Relaxed structures from a DFT study of Pb at the Σ9 (221)[1-10] symmetric tilt grain boundary in fcc Au

They can include metastable forms and reference structures, such as a clean host or a free molecule. Learned potentials proposed many of the starting structures, and made any amorphous part.

A periodic cell (Au113Pb), relaxed in r2SCAN with the first 18 atoms held:
114
Lattice="8.7493 0 0 0 8.7493 0 0 0 26.8131" pbc="T T T"
Au 2.187 2.273 0.616
Au 5.104 2.273 0.616
Au 8.02 2.273 0.616
Au 0.729 4.647 1.268
Au 3.646 4.647 1.268
Au 6.562 4.647 1.268
Au 2.187 7.097 1.817
Au 5.104 7.097 1.817
Au 8.02 7.097 1.817
Au 0.729 2.722 24.996
Au 3.646 2.722 24.996
Au 6.562 2.722 24.996
Au 2.187 0.272 25.545
Au 5.104 0.272 25.545
Au 8.02 0.272 25.545
Au 0.729 6.647 26.197
Au 3.646 6.647 26.197
Au 6.562 6.647 26.197
Au 0.725 0.701 2.496
Au 3.642 0.701 2.496
Au 6.562 0.701 2.496
Au 2.18 3.153 3.315
Au 5.096 3.153 3.311
Au 8.013 3.153 3.316
Au 0.718 5.633 3.964
Au 3.631 5.639 3.964
Au 6.555 5.637 3.965
Au 2.173 8.06 4.596
Au 5.091 8.059 4.591
Au 8.011 8.06 4.599
Au 0.716 1.717 5.328
Au 3.632 1.712 5.322
Au 6.548 1.711 5.32
Au 2.163 4.181 6.007
Au 5.083 4.188 5.989
Au 8.005 4.181 6.008
Au 0.708 6.629 6.686
Au 3.619 6.626 6.683
Au 6.544 6.626 6.682
Au 2.161 0.297 7.377
Au 5.083 0.287 7.369
Au 8.004 0.296 7.379
Au 3.623 2.759 8.022
Au 6.534 2.758 8.023
Au 0.703 2.748 8.057
Au 5.078 5.197 8.735
Au 2.149 5.188 8.751
Au 8.006 5.185 8.753
Au 3.605 7.588 9.435
Au 6.549 7.588 9.438
Au 0.704 7.612 9.489
Au 5.074 1.296 10.047
Au 2.165 1.311 10.085
Au 7.984 1.304 10.086
Au 0.697 3.759 10.832
Au 3.642 3.766 10.781
Au 6.5 3.763 10.781
Au 2.17 6.077 11.559
Au 5.073 6.099 11.568
Au 7.975 6.075 11.56
Au 3.64 8.575 12.142
Au 6.493 8.573 12.147
Pb 0.694 8.659 12.545
Au 7.901 2.367 12.746
Au 5.068 2.232 12.757
Au 2.238 2.375 12.751
Au 0.699 6.308 14.041
Au 3.609 6.513 13.993
Au 6.536 6.505 13.994
Au 5.071 4.149 14.717
Au 2.2 4.115 14.816
Au 7.943 4.114 14.809
Au 3.623 1.644 15.194
Au 6.523 1.646 15.196
Au 0.698 1.696 15.209
Au 2.142 8.064 15.897
Au 5.076 8.064 15.895
Au 8.007 8.064 15.899
Au 0.703 5.622 16.8
Au 3.627 5.661 16.757
Au 6.528 5.659 16.757
Au 7.996 3.141 17.447
Au 5.084 3.157 17.393
Au 2.172 3.143 17.45
Au 0.709 0.725 18.017
Au 3.627 0.733 17.998
Au 6.539 0.732 17.999
Au 2.169 7.091 18.763
Au 5.083 7.096 18.759
Au 7.996 7.09 18.763
Au 0.714 4.627 19.483
Au 3.636 4.632 19.456
Au 6.541 4.631 19.456
Au 2.174 2.187 20.133
Au 5.088 2.193 20.11
Au 8.001 2.188 20.13
Au 0.71 8.514 20.798
Au 3.63 8.52 20.791
Au 6.543 8.52 20.792
Au 2.178 6.062 21.498
Au 5.092 6.064 21.494
Au 8.005 6.062 21.499
Au 0.719 3.652 22.224
Au 3.638 3.654 22.215
Au 6.551 3.654 22.216
Au 2.178 1.235 22.846
Au 5.093 1.237 22.84
Au 8.008 1.235 22.845
Au 0.72 7.516 23.499
Au 3.636 7.519 23.497
Au 6.553 7.518 23.497
Au 2.186 5.07 24.316
Au 5.102 5.07 24.313
Au 8.017 5.07 24.318

A periodic cell (Au113Pb), relaxed in r2SCAN with the first 18 atoms held:
114
Lattice="8.7493 0 0 0 8.7493 0 0 0 26.8131" pbc="T T T"
Au 2.187 2.273 0.616
Au 5.104 2.273 0.616
Au 8.02 2.273 0.616
Au 0.729 4.647 1.268
Au 3.646 4.647 1.268
Au 6.562 4.647 1.268
Au 2.187 7.097 1.817
Au 5.104 7.097 1.817
Au 8.02 7.097 1.817
Au 0.729 2.722 24.996
Au 3.646 2.722 24.996
Au 6.562 2.722 24.996
Au 2.187 0.272 25.545
Au 5.104 0.272 25.545
Au 8.02 0.272 25.545
Au 0.729 6.647 26.197
Au 3.646 6.647 26.197
Au 6.562 6.647 26.197
Au 0.727 0.698 2.489
Au 3.646 0.697 2.489
Au 6.561 0.697 2.494
Au 2.183 3.142 3.309
Au 5.102 3.143 3.311
Au 8.014 3.141 3.312
Au 0.719 5.612 3.962
Au 3.642 5.612 3.963
Au 6.555 5.616 3.967
Au 2.178 8.03 4.571
Au 5.095 8.036 4.587
Au 8.012 8.038 4.589
Au 0.716 1.69 5.309
Au 3.64 1.691 5.309
Au 6.552 1.69 5.32
Au 2.172 4.143 5.997
Au 5.093 4.146 6.008
Au 8.002 4.146 6.006
Au 0.706 6.574 6.668
Au 3.635 6.574 6.669
Au 6.545 6.592 6.673
Au 2.17 0.236 7.307
Au 5.086 0.264 7.361
Au 8.001 0.265 7.363
Au 0.706 2.714 8.031
Au 3.628 2.712 8.028
Au 6.541 2.712 8.056
Au 2.165 5.124 8.745
Au 5.099 5.134 8.762
Au 7.982 5.133 8.761
Au 0.699 7.512 9.385
Au 3.626 7.512 9.386
Au 6.539 7.544 9.409
Au 2.161 1.216 9.983
Au 5.073 1.264 10.071
Au 7.998 1.267 10.071
Au 0.679 3.718 10.809
Au 3.637 3.72 10.806
Au 6.531 3.695 10.877
Au 2.156 6.022 11.589
Au 5.08 6.024 11.599
Au 7.981 6.02 11.603
Au 0.678 8.48 12.064
Au 3.628 8.484 12.067
Au 6.529 8.493 12.099
Au 5.106 2.124 12.811
Au 7.95 2.122 12.811
Pb 2.155 2.187 12.833
Au 6.535 6.548 14.028
Au 0.709 6.561 14.026
Au 3.614 6.564 14.026
Au 5.074 4.178 14.667
Au 7.995 4.178 14.666
Au 2.162 4.226 14.816
Au 6.534 1.734 15.264
Au 0.656 1.764 15.366
Au 3.662 1.762 15.363
Au 5.08 8.125 15.922
Au 7.992 8.124 15.92
Au 2.162 8.156 15.92
Au 6.541 5.691 16.732
Au 0.689 5.715 16.762
Au 3.643 5.713 16.761
Au 5.097 3.243 17.424
Au 7.99 3.243 17.424
Au 2.169 3.216 17.469
Au 6.545 0.799 18.031
Au 0.707 0.779 18.071
Au 3.63 0.781 18.071
Au 2.17 7.129 18.765
Au 5.093 7.14 18.765
Au 7.993 7.139 18.766
Au 0.711 4.683 19.468
Au 3.633 4.683 19.467
Au 6.548 4.688 19.462
Au 5.09 2.243 20.131
Au 8.003 2.244 20.133
Au 2.171 2.239 20.154
Au 0.714 8.548 20.812
Au 3.63 8.548 20.811
Au 6.548 8.558 20.802
Au 2.178 6.091 21.506
Au 5.094 6.094 21.503
Au 8.008 6.094 21.504
Au 0.718 3.684 22.226
Au 3.638 3.683 22.227
Au 6.553 3.683 22.22
Au 5.094 1.258 22.847
Au 8.009 1.259 22.848
Au 2.178 1.258 22.855
Au 0.722 7.529 23.504
Au 3.639 7.53 23.505
Au 6.555 7.533 23.501
Au 2.186 5.074 24.326
Au 5.103 5.075 24.321
Au 8.018 5.076 24.323

A periodic cell (Au113Pb), relaxed in r2SCAN with the first 18 atoms held:
114
Lattice="8.7493 0 0 0 8.7493 0 0 0 26.8131" pbc="T T T"
Au 2.187 2.273 0.616
Au 5.104 2.273 0.616
Au 8.02 2.273 0.616
Au 0.729 4.647 1.268
Au 3.646 4.647 1.268
Au 6.562 4.647 1.268
Au 2.187 7.097 1.817
Au 5.104 7.097 1.817
Au 8.02 7.097 1.817
Au 0.729 2.722 24.996
Au 3.646 2.722 24.996
Au 6.562 2.722 24.996
Au 2.187 0.272 25.545
Au 5.104 0.272 25.545
Au 8.02 0.272 25.545
Au 0.729 6.647 26.197
Au 3.646 6.647 26.197
Au 6.562 6.647 26.197
Au 0.724 0.693 2.495
Au 3.642 0.693 2.494
Au 6.558 0.695 2.495
Au 2.179 3.134 3.302
Au 5.095 3.142 3.313
Au 8.011 3.143 3.313
Au 0.714 5.608 3.968
Au 3.634 5.607 3.968
Au 6.548 5.608 3.972
Au 2.171 8.021 4.586
Au 5.09 8.024 4.59
Au 8.001 8.024 4.59
Au 0.707 1.676 5.306
Au 3.63 1.676 5.307
Au 6.544 1.686 5.311
Au 2.161 4.125 5.985
Au 5.077 4.135 6.018
Au 7.993 4.137 6.019
Au 0.7 6.563 6.682
Au 3.622 6.565 6.681
Au 6.535 6.559 6.693
Au 2.158 0.226 7.342
Au 5.081 0.241 7.345
Au 7.988 0.239 7.348
Au 0.699 2.666 8.024
Au 3.609 2.668 8.023
Au 6.529 2.708 8.049
Au 2.155 5.085 8.74
Au 5.064 5.114 8.788
Au 7.995 5.117 8.791
Au 0.704 7.504 9.422
Au 3.6 7.507 9.42
Au 6.524 7.513 9.412
Au 5.091 1.211 10.048
Au 7.957 1.206 10.049
Au 2.151 1.193 10.063
Au 0.636 3.58 10.778
Au 3.663 3.587 10.78
Au 6.525 3.711 10.881
Au 5.097 6.067 11.613
Au 7.949 6.065 11.618
Pb 2.145 5.809 11.84
Au 0.678 8.556 12.126
Au 3.621 8.559 12.125
Au 6.522 8.553 12.135
Au 2.15 2.189 12.794
Au 5.077 2.186 12.802
Au 7.972 2.183 12.801
Au 6.522 6.621 14.071
Au 0.615 6.693 14.147
Au 3.679 6.692 14.144
Au 2.147 4.245 14.681
Au 5.052 4.234 14.653
Au 7.988 4.232 14.652
Au 0.69 1.786 15.233
Au 3.605 1.789 15.233
Au 6.522 1.811 15.239
Au 2.15 8.203 15.969
Au 5.091 8.222 16.002
Au 7.955 8.221 16.004
Au 6.534 5.713 16.745
Au 0.699 5.707 16.771
Au 3.618 5.709 16.77
Au 2.159 3.237 17.392
Au 7.995 3.249 17.383
Au 5.073 3.25 17.383
Au 0.704 0.836 18.057
Au 3.614 0.837 18.056
Au 6.533 0.857 18.078
Au 2.162 7.16 18.765
Au 5.082 7.16 18.768
Au 7.993 7.16 18.768
Au 6.542 4.692 19.441
Au 0.71 4.689 19.451
Au 3.623 4.689 19.45
Au 2.167 2.261 20.139
Au 5.079 2.27 20.136
Au 8.003 2.269 20.136
Au 0.708 8.57 20.809
Au 3.626 8.57 20.81
Au 6.542 8.573 20.813
Au 2.172 6.104 21.491
Au 5.089 6.102 21.489
Au 8.005 6.103 21.489
Au 0.716 3.696 22.22
Au 3.63 3.696 22.222
Au 6.548 3.695 22.217
Au 2.175 1.266 22.853
Au 5.091 1.269 22.851
Au 8.008 1.269 22.852
Au 0.72 7.533 23.5
Au 3.637 7.531 23.5
Au 6.553 7.532 23.498
Au 2.183 5.078 24.32
Au 5.101 5.078 24.317
Au 8.016 5.077 24.317

A periodic cell (Au113Pb), relaxed in r2SCAN with the first 18 atoms held:
114
Lattice="8.7493 0 0 0 8.7493 0 0 0 26.8131" pbc="T T T"
Au 2.187 2.273 0.616
Au 5.104 2.273 0.616
Au 8.02 2.273 0.616
Au 0.729 4.647 1.268
Au 3.646 4.647 1.268
Au 6.562 4.647 1.268
Au 2.187 7.097 1.817
Au 5.104 7.097 1.817
Au 8.02 7.097 1.817
Au 0.729 2.722 24.996
Au 3.646 2.722 24.996
Au 6.562 2.722 24.996
Au 2.187 0.272 25.545
Au 5.104 0.272 25.545
Au 8.02 0.272 25.545
Au 0.729 6.647 26.197
Au 3.646 6.647 26.197
Au 6.562 6.647 26.197
Au 0.726 0.699 2.494
Au 3.64 0.701 2.49
Au 6.562 0.703 2.492
Au 2.181 3.147 3.316
Au 5.095 3.148 3.317
Au 8.014 3.148 3.317
Au 0.719 5.621 3.969
Au 3.638 5.619 3.966
Au 6.551 5.619 3.965
Au 2.174 8.049 4.586
Au 8.009 8.05 4.587
Au 5.092 8.057 4.575
Au 0.713 1.71 5.329
Au 3.629 1.705 5.327
Au 6.548 1.706 5.324
Au 2.165 4.151 6.017
Au 5.085 4.151 6.023
Au 8.005 4.151 6.019
Au 0.709 6.592 6.668
Au 3.634 6.603 6.653
Au 6.535 6.6 6.655
Au 2.158 0.279 7.353
Au 5.084 0.286 7.355
Au 8.005 0.276 7.355
Au 0.708 2.734 8.122
Au 3.611 2.721 8.073
Au 6.552 2.721 8.075
Au 2.178 5.139 8.757
Au 5.08 5.12 8.767
Au 7.985 5.136 8.758
Au 0.703 7.533 9.382
Au 3.639 7.541 9.37
Au 6.513 7.538 9.371
Au 2.18 1.23 10.084
Au 7.976 1.227 10.086
Au 5.08 1.266 10.076
Au 3.64 3.693 10.891
Au 6.514 3.693 10.892
Pb 0.703 3.753 11.219
Au 2.232 6.172 11.535
Au 7.926 6.167 11.534
Au 5.077 6.024 11.598
Au 0.702 8.51 12.108
Au 3.677 8.507 12.123
Au 6.478 8.501 12.122
Au 5.082 2.157 12.831
Au 2.239 1.982 12.917
Au 7.919 1.973 12.924
Au 0.711 6.495 13.989
Au 3.618 6.512 14.03
Au 6.554 6.508 14.03
Au 2.169 4.121 14.681
Au 7.999 4.12 14.682
Au 5.083 4.154 14.706
Au 0.71 1.701 15.302
Au 3.652 1.697 15.333
Au 6.513 1.698 15.338
Au 2.163 8.082 15.916
Au 5.086 8.063 15.933
Au 8.007 8.082 15.914
Au 0.714 5.645 16.717
Au 3.625 5.643 16.741
Au 6.554 5.641 16.742
Au 2.173 3.184 17.418
Au 5.091 3.188 17.435
Au 8.009 3.181 17.42
Au 0.718 0.747 18.038
Au 3.634 0.741 18.054
Au 6.551 0.74 18.055
Au 2.172 7.09 18.749
Au 8.012 7.088 18.748
Au 5.093 7.087 18.757
Au 0.719 4.645 19.449
Au 3.633 4.644 19.459
Au 6.554 4.645 19.46
Au 2.175 2.208 20.131
Au 5.095 2.207 20.137
Au 8.013 2.208 20.132
Au 0.72 8.522 20.794
Au 3.635 8.52 20.798
Au 6.555 8.518 20.8
Au 2.178 6.069 21.495
Au 5.097 6.067 21.498
Au 8.016 6.068 21.495
Au 0.722 3.664 22.22
Au 3.638 3.663 22.22
Au 6.556 3.663 22.22
Au 2.18 1.242 22.844
Au 5.097 1.239 22.846
Au 8.013 1.241 22.845
Au 0.724 7.521 23.498
Au 3.639 7.52 23.498
Au 6.558 7.52 23.499
Au 2.188 5.071 24.32
Au 5.104 5.072 24.319
Au 8.02 5.071 24.32

A periodic cell (Au113Pb), relaxed in r2SCAN with the first 18 atoms held:
114
Lattice="8.7493 0 0 0 8.7493 0 0 0 26.8131" pbc="T T T"
Au 2.187 2.273 0.616
Au 5.104 2.273 0.616
Au 8.02 2.273 0.616
Au 0.729 4.647 1.268
Au 3.646 4.647 1.268
Au 6.562 4.647 1.268
Au 2.187 7.097 1.817
Au 5.104 7.097 1.817
Au 8.02 7.097 1.817
Au 0.729 2.722 24.996
Au 3.646 2.722 24.996
Au 6.562 2.722 24.996
Au 2.187 0.272 25.545
Au 5.104 0.272 25.545
Au 8.02 0.272 25.545
Au 0.729 6.647 26.197
Au 3.646 6.647 26.197
Au 6.562 6.647 26.197
Au 0.726 0.693 2.497
Au 3.645 0.692 2.493
Au 6.558 0.691 2.49
Au 2.178 3.138 3.309
Au 8.012 3.138 3.309
Au 5.096 3.152 3.301
Au 0.716 5.604 3.958
Au 3.63 5.609 3.976
Au 6.55 5.609 3.976
Au 2.174 8.022 4.593
Au 5.09 8.015 4.595
Au 8.007 8.021 4.593
Au 0.713 1.668 5.311
Au 3.638 1.682 5.29
Au 6.539 1.678 5.291
Au 2.159 4.117 6.004
Au 5.081 4.138 6.009
Au 8 4.115 6.006
Au 0.706 6.546 6.688
Au 3.611 6.554 6.7
Au 6.55 6.557 6.703
Au 5.077 0.227 7.34
Au 2.171 0.242 7.358
Au 7.989 0.239 7.358
Au 0.7 2.66 8.047
Au 3.635 2.661 8.026
Au 6.511 2.657 8.028
Au 2.195 5.038 8.775
Au 7.954 5.034 8.774
Au 5.078 5.086 8.79
Au 3.648 7.505 9.422
Au 6.499 7.509 9.425
Pb 0.699 7.448 9.644
Au 2.183 1.316 10.098
Au 5.07 1.252 10.084
Au 7.962 1.309 10.098
Au 0.695 3.704 10.868
Au 3.648 3.721 10.895
Au 6.495 3.719 10.895
Au 5.072 6.089 11.641
Au 2.171 5.89 11.861
Au 7.969 5.89 11.862
Au 3.574 8.516 12.1
Au 6.563 8.519 12.106
Au 0.695 8.614 12.322
Au 5.068 2.131 12.816
Au 2.179 2.213 12.81
Au 7.957 2.212 12.809
Au 3.648 6.659 14.112
Au 6.494 6.656 14.113
Au 0.697 6.627 14.153
Au 5.074 4.216 14.648
Au 2.164 4.234 14.67
Au 7.981 4.232 14.67
Au 0.696 1.771 15.223
Au 3.613 1.783 15.253
Au 6.531 1.782 15.252
Au 2.162 8.189 15.985
Au 5.073 8.199 15.997
Au 7.984 8.187 15.987
Au 0.705 5.69 16.782
Au 3.624 5.696 16.757
Au 6.536 5.697 16.759
Au 2.163 3.231 17.384
Au 5.082 3.24 17.386
Au 8.001 3.229 17.384
Au 0.707 0.823 18.055
Au 3.62 0.829 18.063
Au 6.54 0.829 18.063
Au 2.168 7.148 18.772
Au 5.083 7.147 18.767
Au 7.998 7.148 18.772
Au 3.628 4.679 19.447
Au 6.547 4.678 19.448
Au 0.714 4.675 19.455
Au 2.169 2.255 20.134
Au 5.087 2.257 20.133
Au 8.004 2.254 20.133
Au 0.712 8.562 20.811
Au 3.63 8.563 20.811
Au 6.544 8.563 20.81
Au 2.175 6.095 21.492
Au 5.09 6.094 21.489
Au 8.007 6.095 21.491
Au 0.718 3.688 22.222
Au 3.634 3.688 22.218
Au 6.551 3.689 22.219
Au 2.177 1.262 22.852
Au 5.094 1.264 22.852
Au 8.009 1.262 22.852
Au 0.721 7.528 23.501
Au 3.638 7.529 23.5
Au 6.553 7.529 23.498
Au 2.185 5.077 24.32
Au 5.101 5.077 24.317
Au 8.017 5.077 24.319

A periodic cell (Au113Pb), relaxed in r2SCAN with the first 18 atoms held:
114
Lattice="8.7493 0 0 0 8.7493 0 0 0 26.8131" pbc="T T T"
Au 2.187 2.273 0.616
Au 5.104 2.273 0.616
Au 8.02 2.273 0.616
Au 0.729 4.647 1.268
Au 3.646 4.647 1.268
Au 6.562 4.647 1.268
Au 2.187 7.097 1.817
Au 5.104 7.097 1.817
Au 8.02 7.097 1.817
Au 0.729 2.722 24.996
Au 3.646 2.722 24.996
Au 6.562 2.722 24.996
Au 2.187 0.272 25.545
Au 5.104 0.272 25.545
Au 8.02 0.272 25.545
Au 0.729 6.647 26.197
Au 3.646 6.647 26.197
Au 6.562 6.647 26.197
Au 0.722 0.701 2.495
Au 3.646 0.701 2.494
Au 6.559 0.699 2.5
Au 2.178 3.154 3.309
Au 5.099 3.152 3.312
Au 8.006 3.153 3.312
Au 0.713 5.63 3.966
Au 3.636 5.631 3.966
Au 6.549 5.652 3.956
Au 2.171 8.039 4.566
Au 5.09 8.056 4.608
Au 8.003 8.057 4.61
Au 0.707 1.71 5.311
Au 3.633 1.709 5.308
Au 6.543 1.705 5.336
Au 2.161 4.173 5.997
Au 5.098 4.192 5.99
Au 7.98 4.191 5.992
Au 0.698 6.589 6.694
Au 3.625 6.589 6.693
Au 6.537 6.622 6.709
Au 2.163 0.244 7.302
Au 5.068 0.292 7.395
Au 8.006 0.293 7.396
Au 0.672 2.775 8.015
Au 3.643 2.775 8.009
Au 6.53 2.756 8.051
Au 2.158 5.133 8.799
Au 5.08 5.148 8.796
Au 7.977 5.145 8.796
Au 0.674 7.537 9.433
Au 3.636 7.544 9.434
Au 6.533 7.59 9.444
Pb 2.153 1.334 10.119
Au 5.102 1.339 10.1
Au 7.948 1.339 10.101
Au 6.524 3.833 10.92
Au 0.684 3.9 10.989
Au 3.619 3.906 10.994
Au 5.087 6.218 11.612
Au 7.968 6.211 11.616
Au 2.151 6.261 11.609
Au 6.523 8.63 12.207
Au 0.647 8.615 12.304
Au 3.643 8.617 12.306
Au 5.066 2.263 12.79
Au 7.981 2.262 12.793
Au 2.149 2.278 12.862
Au 0.7 6.519 14.066
Au 3.611 6.518 14.063
Au 6.529 6.566 14.051
Au 5.079 4.185 14.734
Au 7.976 4.185 14.735
Au 2.153 4.191 14.788
Au 0.685 1.716 15.249
Au 3.622 1.715 15.249
Au 6.528 1.713 15.222
Au 2.157 8.12 15.94
Au 5.072 8.122 15.938
Au 7.989 8.121 15.939
Au 0.696 5.684 16.783
Au 3.624 5.682 16.782
Au 6.536 5.685 16.765
Au 2.165 3.184 17.431
Au 5.083 3.195 17.412
Au 7.996 3.193 17.413
Au 0.705 0.771 18.035
Au 3.623 0.772 18.036
Au 6.539 0.78 18.028
Au 2.166 7.121 18.775
Au 5.085 7.125 18.771
Au 7.995 7.125 18.774
Au 0.711 4.658 19.464
Au 3.63 4.658 19.464
Au 6.546 4.659 19.456
Au 2.17 2.221 20.136
Au 5.086 2.225 20.127
Au 8.004 2.224 20.127
Au 0.711 8.544 20.807
Au 3.627 8.543 20.808
Au 6.543 8.546 20.804
Au 2.176 6.081 21.501
Au 5.093 6.081 21.497
Au 8.007 6.082 21.498
Au 0.718 3.673 22.221
Au 3.636 3.673 22.221
Au 6.552 3.673 22.217
Au 5.093 1.252 22.847
Au 8.008 1.253 22.848
Au 2.176 1.252 22.851
Au 0.72 7.525 23.5
Au 3.637 7.525 23.502
Au 6.553 7.526 23.5
Au 2.184 5.073 24.32
Au 5.103 5.074 24.318
Au 8.018 5.074 24.319

A slab (Au113Pb), relaxed in r2SCAN with the first 18 atoms held:
114
Lattice="8.7493 0 0 0 8.7493 0 0 0 38.35" pbc="T T F"
Au 0.727 2.721 17.349
Au 3.644 2.721 17.349
Au 6.56 2.721 17.349
Au 2.186 0.274 17.906
Au 5.102 0.274 17.906
Au 8.019 0.274 17.906
Au 0.727 6.65 18.566
Au 3.644 6.65 18.566
Au 6.56 6.65 18.566
Au 2.186 2.276 19.787
Au 5.102 2.276 19.787
Au 8.019 2.276 19.787
Au 0.727 4.649 20.447
Au 3.644 4.649 20.447
Au 6.56 4.649 20.447
Au 2.186 7.096 21.004
Au 5.102 7.096 21.004
Au 8.019 7.096 21.004
Au 0.686 6.417 6.501
Au 3.604 6.418 6.501
Au 6.52 6.417 6.498
Au 2.145 4.075 6.949
Au 5.062 4.075 6.949
Au 7.978 4.075 6.947
Au 0.688 1.79 7.597
Au 3.604 1.79 7.597
Au 6.521 1.791 7.598
Au 2.146 8.183 8.159
Au 5.064 8.182 8.159
Au 7.979 8.182 8.158
Au 0.688 5.666 9.168
Au 3.604 5.665 9.168
Au 6.521 5.666 9.166
Au 2.148 3.21 9.756
Au 5.064 3.211 9.755
Au 7.981 3.211 9.754
Au 0.693 0.761 10.355
Au 3.609 0.761 10.355
Au 6.526 0.761 10.356
Au 2.151 7.14 11.106
Au 5.067 7.139 11.104
Au 7.983 7.14 11.104
Au 0.7 4.65 11.824
Au 3.616 4.65 11.825
Au 6.533 4.65 11.823
Au 2.162 2.208 12.461
Au 5.078 2.208 12.46
Au 7.995 2.208 12.46
Au 0.704 8.536 13.152
Au 3.622 8.536 13.153
Au 6.537 8.535 13.153
Au 2.168 6.081 13.849
Au 5.085 6.082 13.848
Au 8.001 6.082 13.848
Au 0.714 3.667 14.568
Au 3.631 3.667 14.569
Au 6.547 3.667 14.568
Au 2.172 1.248 15.194
Au 5.09 1.248 15.195
Au 8.005 1.248 15.195
Au 0.718 7.525 15.86
Au 3.634 7.525 15.86
Au 6.55 7.525 15.861
Au 2.183 5.075 16.672
Au 5.1 5.076 16.672
Au 8.015 5.076 16.672
Au 0.726 0.703 21.677
Au 3.641 0.702 21.679
Au 6.559 0.703 21.679
Au 5.093 3.148 22.495
Au 8.008 3.148 22.495
Au 2.175 3.151 22.495
Au 0.715 5.621 23.16
Au 3.631 5.621 23.16
Au 6.549 5.626 23.155
Au 2.172 8.045 23.784
Au 5.088 8.046 23.782
Au 8.007 8.047 23.781
Au 0.714 1.705 24.51
Au 3.622 1.706 24.509
Au 6.543 1.708 24.509
Au 2.165 4.16 25.203
Au 5.084 4.156 25.2
Au 7.996 4.156 25.201
Au 0.708 6.591 25.884
Au 3.62 6.592 25.882
Au 6.538 6.587 25.887
Au 5.077 0.275 26.53
Au 7.998 0.271 26.527
Au 2.164 0.295 26.564
Au 0.71 2.753 27.263
Au 3.604 2.752 27.262
Au 6.532 2.753 27.261
Au 2.158 5.134 27.984
Au 5.069 5.126 27.976
Au 7.995 5.127 27.976
Au 0.707 7.576 28.587
Au 3.602 7.577 28.585
Au 6.529 7.567 28.6
Au 5.056 1.267 29.184
Au 7.996 1.268 29.182
Au 2.15 1.351 29.325
Au 0.705 3.767 30.21
Au 3.597 3.768 30.209
Au 6.525 3.787 30.151
Au 5.055 6.128 30.737
Au 7.992 6.126 30.736
Au 2.149 6.14 30.759
Au 6.52 8.387 31.406
Au 0.697 8.464 31.355
Au 3.592 8.464 31.355
Au 5.116 2.014 31.849
Au 7.925 2.011 31.851
Pb 2.143 2.159 32.357

A slab (Au114Pb), relaxed in r2SCAN with the first 18 atoms held:
115
Lattice="8.7493 0 0 0 8.7493 0 0 0 38.35" pbc="T T F"
Au 0.727 2.721 17.349
Au 3.644 2.721 17.349
Au 6.56 2.721 17.349
Au 2.186 0.274 17.906
Au 5.102 0.274 17.906
Au 8.019 0.274 17.906
Au 0.727 6.65 18.566
Au 3.644 6.65 18.566
Au 6.56 6.65 18.566
Au 2.186 2.276 19.787
Au 5.102 2.276 19.787
Au 8.019 2.276 19.787
Au 0.727 4.649 20.447
Au 3.644 4.649 20.447
Au 6.56 4.649 20.447
Au 2.186 7.096 21.004
Au 5.102 7.096 21.004
Au 8.019 7.096 21.004
Au 0.705 6.422 6.504
Au 3.622 6.422 6.501
Au 6.537 6.422 6.5
Au 2.163 4.08 6.95
Au 5.08 4.08 6.949
Au 7.996 4.08 6.949
Au 0.705 1.794 7.597
Au 3.622 1.794 7.596
Au 6.538 1.794 7.596
Au 2.164 8.188 8.158
Au 5.08 8.188 8.159
Au 7.996 8.188 8.158
Au 0.703 5.667 9.169
Au 3.619 5.669 9.168
Au 6.535 5.669 9.168
Au 2.162 3.212 9.755
Au 5.078 3.213 9.755
Au 7.994 3.212 9.755
Au 0.706 0.763 10.354
Au 3.622 0.764 10.356
Au 6.539 0.764 10.356
Au 2.163 7.143 11.105
Au 5.08 7.144 11.104
Au 7.996 7.143 11.104
Au 0.711 4.652 11.825
Au 3.628 4.653 11.824
Au 6.544 4.653 11.824
Au 2.172 2.211 12.46
Au 5.089 2.211 12.46
Au 8.005 2.211 12.46
Au 0.714 8.538 13.151
Au 3.631 8.538 13.153
Au 6.547 8.539 13.152
Au 2.176 6.084 13.848
Au 5.093 6.084 13.849
Au 8.009 6.084 13.849
Au 0.72 3.668 14.569
Au 3.637 3.668 14.569
Au 6.553 3.668 14.569
Au 2.178 1.249 15.194
Au 5.095 1.25 15.195
Au 8.011 1.249 15.194
Au 0.723 7.526 15.86
Au 3.638 7.526 15.86
Au 6.555 7.527 15.86
Au 2.185 5.076 16.672
Au 5.102 5.077 16.671
Au 8.018 5.077 16.673
Au 0.727 0.704 21.683
Au 3.643 0.706 21.682
Au 6.559 0.705 21.681
Au 2.181 3.15 22.493
Au 8.011 3.148 22.493
Au 5.096 3.154 22.499
Au 0.719 5.623 23.157
Au 3.641 5.623 23.16
Au 6.549 5.624 23.162
Au 2.182 8.044 23.777
Au 8.005 8.046 23.776
Au 5.093 8.053 23.784
Au 0.716 1.706 24.508
Au 3.639 1.712 24.518
Au 6.543 1.713 24.517
Au 2.174 4.16 25.195
Au 5.089 4.161 25.217
Au 8.002 4.159 25.193
Au 0.714 6.601 25.873
Au 3.639 6.598 25.889
Au 6.537 6.599 25.889
Au 2.178 0.277 26.529
Au 7.997 0.275 26.531
Au 5.088 0.283 26.556
Au 0.709 2.741 27.236
Au 3.619 2.765 27.273
Au 6.549 2.764 27.278
Au 5.083 5.148 28.008
Au 2.183 5.17 27.955
Au 7.982 5.171 27.953
Au 0.707 7.564 28.604
Au 3.612 7.581 28.627
Au 6.547 7.581 28.626
Au 2.167 1.259 29.222
Au 5.077 1.3 29.219
Au 7.99 1.258 29.224
Au 0.703 3.749 29.95
Au 3.631 3.81 30.175
Au 6.526 3.813 30.178
Au 2.182 6.147 30.846
Au 7.978 6.149 30.845
Au 5.077 6.184 30.78
Au 0.704 8.49 31.382
Au 3.611 8.49 31.407
Au 6.546 8.489 31.407
Au 2.178 2.107 31.932
Au 5.08 2.069 31.9
Au 7.978 2.108 31.932
Pb 0.706 4.485 32.795
